Relaxed structures from a DFT study of the aqueous cleavage of the Si-Si bond of SiH(SiH3)2-SiH3 (a cluster model of silicon) by HF with HCl; 3 further explicit waters, its parts already together

They can include metastable forms and fragments. Learned potentials proposed many of the starting structures.

The reactants' complex (1 Cl, 1 F, 18 H, 3 O and 4 Si atoms, singlet), relaxed in B3LYP-D4 in a continuum of water:
27
pbc="F F F"
Si -1.345 0.33 -2.53
Si -1.322 0.034 -0.204
Si -3.243 0.995 0.738
Si -1.291 -2.261 0.287
F 2.223 -1.723 0.937
Cl 2.288 1.799 -1.735
O 1.725 0.209 2.483
O 2.097 2.306 1.261
O 2.303 -1.189 -1.358
H -1.282 1.767 -2.902
H -0.215 -0.39 -3.172
H -2.613 -0.233 -3.071
H -0.124 0.687 0.38
H -4.461 0.37 0.156
H -3.274 0.79 2.212
H -3.295 2.457 0.471
H -0.272 -2.976 -0.525
H -2.622 -2.848 -0.025
H -1.005 -2.498 1.727
H 2.239 -1.472 -0.129
H 2.938 2.713 1.527
H 1.903 -0.574 1.863
H 0.784 0.173 2.733
H 1.893 1.14 1.93
H 2.168 2.146 0.276
H 2.267 -0.193 -1.499
H 1.538 -1.559 -1.83

The products' complex (1 Cl, 1 F, 18 H, 3 O and 4 Si atoms, singlet), relaxed in B3LYP-D4 in a continuum of water:
27
pbc="F F F"
Si 2.269 1.263 -0.751
Si 0.56 -0.108 -1.595
Si 1.238 -2.147 -2.543
Si -1.517 3.096 0.214
F -0.077 0.75 -2.879
Cl 1.666 -1.694 0.734
O 0.109 0.222 2.611
O -1.269 -2.74 0.795
O -2.134 -0.667 1.922
H 3.588 0.583 -0.807
H 2.366 2.499 -1.58
H 1.996 1.685 0.647
H -0.603 -0.22 -0.687
H 0.95 -2.124 -4.008
H 0.509 -3.305 -1.966
H 2.698 -2.358 -2.382
H -2.484 1.972 0.141
H -0.586 3.022 -0.938
H -0.745 2.999 1.476
H -1.231 -0.211 2.22
H 0.704 -0.326 2.037
H -1.843 -1.558 1.444
H 0.283 1.143 2.356
H -2.251 4.385 0.178
H -1.346 -3.53 1.354
H -0.3 -2.539 0.751
H -2.551 -0.094 1.253
